Relaxed surfaces of Cu3AsSeS3 (Cm)

Miller indices refer to the conventional cell with roughly a = 7.6 Å, b = 7.6 Å, c = 6.6 Å, beta = 125.4°. A slab's termination, or an adsorbate's site, needn't be the most stable one. Unless it was free, the lattice is the bulk crystal's, which may come from another functional.

A (021) slab (3 As, 9 Cu, 9 S and 3 Se atoms), relaxed in RPBE with the first 8 atoms held:
24
Lattice="6.6665 0 0 -0.0319 7.7515 0 0 0 21.2908" pbc="T T F"
Cu 4.41 3.878 10.222
Cu 1.24 5.89 10.215
As 4.469 0.132 10.252
Cu 1.135 2.013 10.386
S 2.237 0.077 11.027
S 5.584 2.037 11.048
S 2.216 3.952 11.035
Se 5.606 5.873 11.075
S 4.441 0.039 6.934
As 0.01 4.002 6.882
Cu 3.534 2.01 7.356
Cu 3.379 5.876 7.389
Cu 6.572 7.689 7.385
Se 1.16 2.019 7.866
S 4.541 3.967 7.885
S 1.144 5.831 7.87
Cu 2.138 0.022 13.408
Cu 5.733 1.982 13.414
As 2.251 3.986 13.382
Cu 5.595 5.881 13.562
S 6.659 0.05 14.048
S 0.091 3.941 14.111
S 3.306 5.85 14.112
Se 3.387 2.02 14.249

A (021) slab (3 As, 9 Cu, 9 S and 3 Se atoms), relaxed in RPBE with the first 12 atoms held:
24
Lattice="6.6665 0 0 -0.0319 7.7515 0 0 0 21.2908" pbc="T T F"
As 0.01 4.002 5.632
S 4.441 0.039 5.684
Cu 3.534 2.01 6.106
Cu 3.379 5.876 6.139
Cu 6.572 7.689 6.135
Se 1.16 2.019 6.616
S 4.541 3.967 6.635
S 1.144 5.831 6.62
As 4.469 0.132 9.002
Cu 4.41 3.878 8.972
Cu 1.24 5.89 8.965
Cu 1.135 2.013 9.136
S 2.226 3.94 9.783
S 2.306 0.075 9.865
S 5.566 1.986 9.878
Se 5.599 5.9 9.89
As 2.264 3.97 12.142
Cu 2.166 0.006 12.236
Cu 5.744 1.952 12.231
Cu 5.606 5.871 12.367
S 0.017 0.028 12.864
S 0.105 3.925 12.882
S 3.318 5.822 12.91
Se 3.397 2.017 13.052

A (021) slab with H added as an adsorbate (3 As, 9 Cu, 1 H, 9 S and 3 Se atoms), relaxed in RPBE with the first 12 atoms held:
25
Lattice="6.6665 0 0 -0.0319 7.7515 0 0 0 21.2908" pbc="T T F"
As 0.01 4.002 5.632
S 4.441 0.039 5.684
Cu 3.534 2.01 6.106
Cu 3.379 5.876 6.139
Cu 6.572 7.689 6.135
Se 1.16 2.019 6.616
S 4.541 3.967 6.635
S 1.144 5.831 6.62
As 4.469 0.132 9.002
Cu 4.41 3.878 8.972
Cu 1.24 5.89 8.965
Cu 1.135 2.013 9.136
S 2.311 0.078 9.845
S 2.224 3.943 9.784
S 5.562 2.003 9.872
Se 5.592 5.89 9.879
As 2.238 3.988 12.149
Cu 2.272 0.012 12.206
Cu 5.634 2.086 12.229
Cu 5.515 5.8 12.378
S 6.664 0.064 12.828
S 0.094 3.954 12.914
S 3.3 5.84 12.942
Se 3.364 2.046 13.083
H 0.116 0.133 14.177

A (021) slab with H added as an adsorbate (3 As, 9 Cu, 1 H, 9 S and 3 Se atoms), relaxed in RPBE with the first 12 atoms held:
25
Lattice="6.6665 0 0 -0.0319 7.7515 0 0 0 21.2908" pbc="T T F"
Se 3.387 2.02 5.792
S 0.091 3.941 5.929
S 3.306 5.85 5.929
S 6.659 0.05 5.992
Cu 5.595 5.881 6.479
Cu 2.138 0.022 6.633
Cu 5.733 1.982 6.626
As 2.251 3.986 6.659
S 2.237 0.077 9.013
S 5.584 2.037 8.992
S 2.216 3.952 9.005
Se 5.606 5.873 8.965
Cu 1.129 2.011 9.718
Cu 4.419 3.881 9.793
As 4.442 0.155 9.865
Cu 1.228 5.902 9.859
Se 1.165 1.998 12.212
S 4.567 3.956 12.178
S 1.141 5.829 12.202
Cu 3.36 5.8 12.735
Cu 6.62 7.688 12.747
Cu 3.527 2.044 12.77
As 0.021 3.996 13.186
S 4.443 0.021 13.399
H 4.44 0.01 14.76

A (021) slab with OH added as an adsorbate (3 As, 9 Cu, 1 H, 1 O, 9 S and 3 Se atoms), relaxed in RPBE with the first 12 atoms held:
26
Lattice="6.6665 0 0 -0.0319 7.7515 0 0 0 21.2908" pbc="T T F"
Se 3.387 2.02 5.792
S 0.091 3.941 5.929
S 3.306 5.85 5.929
S 6.659 0.05 5.992
Cu 5.595 5.881 6.479
Cu 2.138 0.022 6.633
Cu 5.733 1.982 6.626
As 2.251 3.986 6.659
S 2.237 0.077 9.013
S 5.584 2.037 8.992
S 2.216 3.952 9.005
Se 5.606 5.873 8.965
Cu 1.131 1.992 9.767
Cu 4.397 3.876 9.818
As 4.445 0.154 9.875
Cu 1.238 5.921 9.869
Se 1.274 1.818 12.244
S 4.344 3.892 12.178
S 1.225 5.985 12.188
As 0.028 3.952 12.679
Cu 6.485 7.673 12.723
Cu 3.667 1.828 12.8
Cu 3.425 5.888 12.762
S 4.438 7.684 13.594
O 0.047 3.93 14.489
H 6.224 4.705 14.828

A (021) slab with OH added as an adsorbate (3 As, 9 Cu, 1 H, 1 O, 9 S and 3 Se atoms), relaxed in RPBE with the first 12 atoms held:
26
Lattice="6.6665 0 0 -0.0319 7.7515 0 0 0 21.2908" pbc="T T F"
As 0.01 4.002 5.632
S 4.441 0.039 5.684
Cu 3.534 2.01 6.106
Cu 3.379 5.876 6.139
Cu 6.572 7.689 6.135
Se 1.16 2.019 6.616
S 4.541 3.967 6.635
S 1.144 5.831 6.62
As 4.469 0.132 9.002
Cu 4.41 3.878 8.972
Cu 1.24 5.89 8.965
Cu 1.135 2.013 9.136
S 2.298 0.077 9.837
S 2.224 3.944 9.786
S 5.569 2 9.876
Se 5.597 5.9 9.898
Cu 2.241 0.001 12.177
Cu 5.67 2.063 12.213
As 2.246 3.989 12.151
Cu 5.542 5.844 12.39
S 0.012 0.075 12.884
S 0.108 3.957 12.924
S 3.3 5.842 12.941
Se 3.363 2.033 13.08
O 0.127 0.11 14.586
H 0.818 0.768 14.797

A (021) slab (3 As, 9 Cu, 9 S and 3 Se atoms), relaxed in RPBE with the first 12 atoms held:
24
Lattice="6.6665 0 0 -0.0319 7.7515 0 0 0 21.2908" pbc="T T F"
Se 3.387 2.02 5.792
S 0.091 3.941 5.929
S 3.306 5.85 5.929
S 6.659 0.05 5.992
Cu 5.595 5.881 6.479
Cu 2.138 0.022 6.633
Cu 5.733 1.982 6.626
As 2.251 3.986 6.659
S 2.237 0.077 9.013
S 5.584 2.037 8.992
S 2.216 3.952 9.005
Se 5.606 5.873 8.965
Cu 1.119 2.007 9.724
Cu 4.438 3.88 9.785
As 4.436 0.153 9.892
Cu 1.217 5.907 9.856
S 4.543 3.959 12.141
Se 1.166 2.01 12.21
S 1.146 5.824 12.19
Cu 3.552 2.001 12.696
Cu 3.388 5.864 12.658
Cu 6.575 7.681 12.677
S 4.441 0.027 13.139
As -0.001 4.001 13.167

A (221) slab (4 As, 12 Cu, 12 S and 4 Se atoms), relaxed in RPBE with the first 16 atoms held:
32
Lattice="5.4669 0 0 -0.0183 15.3948 0 0 0 20.0729" pbc="T T F"
Cu 5.32 11.623 9.001
Se 4.048 2.033 9.06
Cu 0.009 4.03 9.106
S 4.034 5.839 9.125
As 5.358 7.796 9.141
S 4.011 9.717 9.113
S 4.018 13.531 9.12
Cu 5.441 15.392 9.113
Cu 2.581 5.86 10.932
S 1.272 3.954 11.044
Cu 2.702 9.629 11.044
Se 1.291 11.665 10.991
Cu 2.719 13.662 11.037
S 1.296 0.076 11.057
As 2.619 2.033 11.072
S 1.28 7.768 11.052
Se 1.169 7.807 7.088
As 2.785 13.544 7.083
S 1.343 3.868 7.246
S 1.344 11.769 7.217
S 1.264 15.253 7.179
Cu 2.135 1.865 7.588
Cu 2.324 9.833 7.65
Cu 2.295 5.774 7.712
Cu 4.991 0.014 12.446
Cu 4.963 3.937 12.42
Cu 4.983 8 12.457
S 3.907 1.969 12.911
Se 3.963 5.954 12.976
S 3.96 9.91 12.993
S 4.012 13.469 12.952
As 5.42 11.67 13.105

A (221) slab (4 As, 12 Cu, 12 S and 4 Se atoms), relaxed in RPBE with the first 16 atoms held:
32
Lattice="5.4669 0 0 -0.0183 15.3948 0 0 0 20.0729" pbc="T T F"
Se 1.169 7.807 5.838
As 2.785 13.544 5.833
S 1.264 15.253 5.929
S 1.343 3.868 5.996
S 1.344 11.769 5.967
Cu 2.135 1.865 6.338
Cu 2.324 9.833 6.4
Cu 2.295 5.774 6.462
Se 4.048 2.033 7.81
Cu 5.32 11.623 7.751
Cu 0.009 4.03 7.856
S 4.034 5.839 7.875
As 5.358 7.796 7.891
S 4.011 9.717 7.863
S 4.018 13.531 7.87
Cu 5.441 15.392 7.863
Se 1.255 11.649 9.75
S 1.309 0.014 9.808
As 2.551 2.017 9.826
S 1.348 7.776 9.831
Cu 2.715 9.685 9.835
Cu 2.733 13.576 9.827
S 1.234 4.047 9.882
Cu 2.724 5.891 9.922
Cu 4.92 3.933 11.221
Cu 5.075 8.001 11.235
Cu 4.968 15.388 11.18
S 3.879 1.943 11.639
S 4.015 13.449 11.741
S 3.981 9.887 11.768
Se 4.067 5.982 11.904
As 5.427 11.654 11.892

A (221) slab (4 As, 12 Cu, 12 S and 4 Se atoms), relaxed in RPBE with the first 16 atoms held:
32
Lattice="5.4669 0 0 -0.0183 15.3948 0 0 0 20.0729" pbc="T T F"
As 5.42 11.67 5.718
Se 3.963 5.954 5.847
S 3.96 9.91 5.83
S 3.907 1.969 5.912
S 4.012 13.469 5.871
Cu 4.991 0.014 6.377
Cu 4.963 3.937 6.403
Cu 4.983 8 6.366
S 1.296 0.076 7.766
As 2.619 2.033 7.751
S 1.272 3.954 7.779
S 1.28 7.768 7.771
Cu 2.702 9.629 7.779
Se 1.291 11.665 7.831
Cu 2.719 13.662 7.786
Cu 2.581 5.86 7.891
As 5.343 7.808 9.725
S 4.067 9.789 9.681
S 3.987 13.546 9.705
Cu 0.003 15.322 9.736
Se 4.112 2.003 9.832
S 4.037 5.785 9.76
Cu 0.111 3.99 9.869
Cu 5.366 11.711 9.879
Cu 2.372 9.865 11.133
Cu 2.299 5.791 11.154
Cu 2.206 1.866 11.283
S 1.431 3.863 11.698
Se 1.197 7.853 11.739
S 1.372 11.782 11.656
S 1.289 15.261 11.669
As 2.811 13.557 11.774

A (221) slab with H added as an adsorbate (4 As, 12 Cu, 1 H, 12 S and 4 Se atoms), relaxed in RPBE with the first 16 atoms held:
33
Lattice="5.4669 0 0 -0.0183 15.3948 0 0 0 20.0729" pbc="T T F"
As 5.42 11.67 5.718
Se 3.963 5.954 5.847
S 3.96 9.91 5.83
S 3.907 1.969 5.912
S 4.012 13.469 5.871
Cu 4.991 0.014 6.377
Cu 4.963 3.937 6.403
Cu 4.983 8 6.366
S 1.296 0.076 7.766
As 2.619 2.033 7.751
S 1.272 3.954 7.779
S 1.28 7.768 7.771
Cu 2.702 9.629 7.779
Se 1.291 11.665 7.831
Cu 2.719 13.662 7.786
Cu 2.581 5.86 7.891
S 4.066 5.808 9.745
As 5.335 7.821 9.733
S 4.038 9.784 9.69
S 3.959 13.553 9.721
Cu 0.004 15.317 9.746
Se 4.067 1.995 9.799
Cu 0.064 3.992 9.779
Cu 5.338 11.72 9.874
Cu 2.337 5.918 11.127
Cu 2.355 9.847 11.15
Cu 2.197 1.753 11.266
S 1.466 3.877 11.659
S 1.344 11.765 11.654
S 1.189 15.235 11.739
Se 1.132 7.862 11.793
As 2.753 13.56 11.788
H 0.552 4.007 12.656

A (221) slab with H added as an adsorbate (4 As, 12 Cu, 1 H, 12 S and 4 Se atoms), relaxed in RPBE with the first 16 atoms held:
33
Lattice="5.4669 0 0 -0.0183 15.3948 0 0 0 20.0729" pbc="T T F"
Se 1.169 7.807 5.838
As 2.785 13.544 5.833
S 1.264 15.253 5.929
S 1.343 3.868 5.996
S 1.344 11.769 5.967
Cu 2.135 1.865 6.338
Cu 2.324 9.833 6.4
Cu 2.295 5.774 6.462
Se 4.048 2.033 7.81
Cu 5.32 11.623 7.751
Cu 0.009 4.03 7.856
S 4.034 5.839 7.875
As 5.358 7.796 7.891
S 4.011 9.717 7.863
S 4.018 13.531 7.87
Cu 5.441 15.392 7.863
S 1.373 0.151 9.729
Se 1.296 11.673 9.737
S 1.322 3.889 9.779
Cu 2.749 5.815 9.847
S 1.349 7.748 9.819
Cu 2.718 9.664 9.838
Cu 2.737 13.659 9.793
As 2.75 2.023 9.955
Cu 5.061 7.956 11.267
Cu 5.438 0.011 11.573
Cu 5.409 3.836 11.616
S 4.149 13.563 11.622
S 4.023 9.905 11.749
Se 4.205 5.819 11.753
As -0.005 11.691 11.861
S 0.155 1.907 12.808
H 4.445 1.903 13.479

A (221) slab with H added as an adsorbate (4 As, 12 Cu, 1 H, 12 S and 4 Se atoms), relaxed in RPBE with the first 16 atoms held:
33
Lattice="5.4669 0 0 -0.0183 15.3948 0 0 0 20.0729" pbc="T T F"
Se 1.169 7.807 5.838
As 2.785 13.544 5.833
S 1.264 15.253 5.929
S 1.343 3.868 5.996
S 1.344 11.769 5.967
Cu 2.135 1.865 6.338
Cu 2.324 9.833 6.4
Cu 2.295 5.774 6.462
Se 4.048 2.033 7.81
Cu 5.32 11.623 7.751
Cu 0.009 4.03 7.856
S 4.034 5.839 7.875
As 5.358 7.796 7.891
S 4.011 9.717 7.863
S 4.018 13.531 7.87
Cu 5.441 15.392 7.863
S 1.293 0.014 9.808
As 2.555 1.995 9.837
Cu 2.684 5.906 9.829
S 1.325 7.799 9.817
Se 1.24 11.65 9.757
Cu 2.725 13.571 9.828
S 1.292 4.011 9.86
Cu 2.734 9.702 9.857
Cu 4.986 0.012 11.183
Cu 5.011 3.73 11.195
Cu 5.093 8.161 11.228
S 3.806 1.908 11.711
S 4.002 13.473 11.747
Se 4.213 5.942 11.794
S 3.927 9.934 11.833
As 5.41 11.684 11.907
H 3.183 5.885 12.867

A (221) slab with OH added as an adsorbate (4 As, 12 Cu, 1 H, 1 O, 12 S and 4 Se atoms), relaxed in RPBE with the first 16 atoms held:
34
Lattice="5.4669 0 0 -0.0183 15.3948 0 0 0 20.0729" pbc="T T F"
Se 1.169 7.807 5.838
As 2.785 13.544 5.833
S 1.264 15.253 5.929
S 1.343 3.868 5.996
S 1.344 11.769 5.967
Cu 2.135 1.865 6.338
Cu 2.324 9.833 6.4
Cu 2.295 5.774 6.462
Se 4.048 2.033 7.81
Cu 5.32 11.623 7.751
Cu 0.009 4.03 7.856
S 4.034 5.839 7.875
As 5.358 7.796 7.891
S 4.011 9.717 7.863
S 4.018 13.531 7.87
Cu 5.441 15.392 7.863
Se 1.328 11.671 9.726
S 1.336 0.035 9.799
As 2.555 2.032 9.831
S 1.334 7.753 9.821
S 1.23 4.041 9.884
Cu 2.722 5.883 9.919
Cu 2.76 9.617 9.859
Cu 2.819 13.636 9.869
Cu 5.015 0.054 11.165
Cu 4.917 3.944 11.217
Cu 5.05 7.949 11.228
As 5.279 11.685 11.641
S 3.86 1.959 11.66
Se 4.007 5.966 11.939
S 3.986 9.814 11.852
S 4.04 13.55 11.856
H 1.568 11.148 13.048
O 0.81 11.761 13.138

A (221) slab with OH added as an adsorbate (4 As, 12 Cu, 1 H, 1 O, 12 S and 4 Se atoms), relaxed in RPBE with the first 16 atoms held:
34
Lattice="5.4669 0 0 -0.0183 15.3948 0 0 0 20.0729" pbc="T T F"
As 5.42 11.67 5.718
Se 3.963 5.954 5.847
S 3.96 9.91 5.83
S 3.907 1.969 5.912
S 4.012 13.469 5.871
Cu 4.991 0.014 6.377
Cu 4.963 3.937 6.403
Cu 4.983 8 6.366
S 1.296 0.076 7.766
As 2.619 2.033 7.751
S 1.272 3.954 7.779
S 1.28 7.768 7.771
Cu 2.702 9.629 7.779
Se 1.291 11.665 7.831
Cu 2.719 13.662 7.786
Cu 2.581 5.86 7.891
As 5.34 7.786 9.727
S 4.079 9.759 9.679
S 4.051 13.527 9.704
Cu 0.053 0.017 9.751
Se 4.094 2.036 9.826
S 4.02 5.786 9.768
Cu 0.12 4.009 9.868
Cu 5.42 11.647 9.909
Cu 2.381 9.8 11.127
Cu 2.283 5.773 11.161
Cu 2.184 1.905 11.281
As 2.63 13.531 11.517
S 1.357 3.877 11.749
Se 1.166 7.833 11.761
S 1.378 11.683 11.766
S 1.255 15.325 11.753
H 4.486 13.995 12.821
O 3.67 13.479 12.982

A (20-1) slab (2 As, 6 Cu, 6 S and 2 Se atoms), relaxed in RPBE with the first 8 atoms held:
16
Lattice="6.6665 0 0 -2.2067 6.2906 0 0 0 20.0237" pbc="T T F"
Cu 2.236 3.141 8.948
S 0.041 2.328 9.025
S 2.277 5.481 9.025
As -2.159 6.257 9.078
Se 3.431 2.294 10.946
Cu -0.935 3.154 10.96
S -1.044 5.466 10.985
Cu 1.174 6.129 10.96
S 3.161 2.486 6.935
Se -1.002 5.437 7.111
Cu 3.242 0.405 7.615
Cu 5.151 3.097 7.615
Cu 6.364 0.214 12.454
S 0.121 2.427 12.882
S 2.209 5.373 12.882
As 2.331 3.074 13.051

A (20-1) slab (2 As, 6 Cu, 6 S and 2 Se atoms), relaxed in RPBE with the first 8 atoms held:
16
Lattice="6.6665 0 0 -2.2067 6.2906 0 0 0 20.0237" pbc="T T F"
S 3.161 2.486 5.685
Se -1.002 5.437 5.861
Cu 3.242 0.405 6.365
Cu 5.151 3.097 6.365
Cu 2.236 3.141 7.698
S 0.041 2.328 7.775
S 2.277 5.481 7.775
As -2.159 6.257 7.828
Se 3.348 2.353 9.736
Cu -0.973 3.151 9.751
S -1.043 5.465 9.751
Cu 1.164 6.166 9.751
Cu 6.352 0.223 11.198
S 0.073 2.438 11.668
S 2.183 5.415 11.668
As 2.276 3.112 11.842

A (20-1) slab (2 As, 6 Cu, 6 S and 2 Se atoms), relaxed in RPBE with the first 8 atoms held:
16
Lattice="6.6665 0 0 -2.2067 6.2906 0 0 0 20.0237" pbc="T T F"
As 2.331 3.074 5.723
S 0.121 2.427 5.892
S 2.209 5.373 5.892
Cu 6.364 0.214 6.32
Se 3.431 2.294 7.828
Cu -0.935 3.154 7.814
S -1.044 5.466 7.789
Cu 1.174 6.129 7.814
S 0.159 2.34 9.708
S 2.305 5.366 9.708
As -2.121 6.23 9.732
Cu 2.356 3.056 10.034
Cu 3.334 0.333 11.127
Cu 5.249 3.034 11.127
Se -0.945 5.396 11.663
S 3.328 2.367 11.954

A (20-1) slab with H added as an adsorbate (2 As, 6 Cu, 1 H, 6 S and 2 Se atoms), relaxed in RPBE with the first 8 atoms held:
17
Lattice="6.6665 0 0 -2.2067 6.2906 0 0 0 20.0237" pbc="T T F"
As 2.331 3.074 5.723
S 0.121 2.427 5.892
S 2.209 5.373 5.892
Cu 6.364 0.214 6.32
Se 3.431 2.294 7.828
Cu -0.935 3.154 7.814
S -1.044 5.466 7.789
Cu 1.174 6.129 7.814
Cu 1.959 3.338 9.382
As -2.15 6.249 9.715
S 0.011 2.372 9.839
S 2.223 5.496 9.836
Cu 3.298 0.156 11.55
Cu 5.401 3.122 11.551
Se -1.069 5.48 11.758
S 4.307 1.668 12.878
H 3.251 2.415 13.29

A (20-1) slab with H added as an adsorbate (2 As, 6 Cu, 1 H, 6 S and 2 Se atoms), relaxed in RPBE with the first 8 atoms held:
17
Lattice="6.6665 0 0 -2.2067 6.2906 0 0 0 20.0237" pbc="T T F"
As 2.331 3.074 5.723
S 0.121 2.427 5.892
S 2.209 5.373 5.892
Cu 6.364 0.214 6.32
Se 3.431 2.294 7.828
Cu -0.935 3.154 7.814
S -1.044 5.466 7.789
Cu 1.174 6.129 7.814
S 0.146 2.351 9.727
S 2.289 5.374 9.727
As -2.157 6.255 9.741
Cu 2.321 3.081 9.913
Cu 3.182 0.062 11.199
Cu 5.455 3.267 11.199
S 3.55 2.21 11.725
Se -1.14 5.534 11.848
H 2.853 2.703 12.781

A (20-1) slab (2 As, 6 Cu, 6 S and 2 Se atoms), relaxed in RPBE with the first 8 atoms held:
16
Lattice="6.6665 0 0 -2.2067 6.2906 0 0 0 20.0237" pbc="T T F"
As 2.331 3.074 5.723
S 0.121 2.427 5.892
S 2.209 5.373 5.892
Cu 6.364 0.214 6.32
Se 3.431 2.294 7.828
Cu -0.935 3.154 7.814
S -1.044 5.466 7.789
Cu 1.174 6.129 7.814
Cu 2.014 3.3 9.429
As -2.158 6.262 9.72
S 0.039 2.406 9.822
S 2.208 5.458 9.822
Cu 3.331 0.179 11.521
Cu 5.397 3.1 11.522
Se -1.038 5.471 11.72
S 4.45 1.578 12.684

A (20-1) slab with OH added as an adsorbate (2 As, 6 Cu, 1 H, 1 O, 6 S and 2 Se atoms), relaxed in RPBE with the first 8 atoms held:
18
Lattice="6.6665 0 0 -2.2067 6.2906 0 0 0 20.0237" pbc="T T F"
S 3.161 2.486 5.685
Se -1.002 5.437 5.861
Cu 3.242 0.405 6.365
Cu 5.151 3.097 6.365
Cu 2.236 3.141 7.698
S 0.041 2.328 7.775
S 2.277 5.481 7.775
As -2.159 6.257 7.828
Se 3.397 2.318 9.713
S -1.044 5.469 9.727
Cu -0.905 3.132 9.766
Cu 1.211 6.114 9.768
Cu 6.368 0.188 11.185
As 2.139 3.198 11.596
S 0.019 2.39 11.767
S 2.19 5.473 11.77
O 2.854 2.545 13.122
H 3.793 2.811 13.181
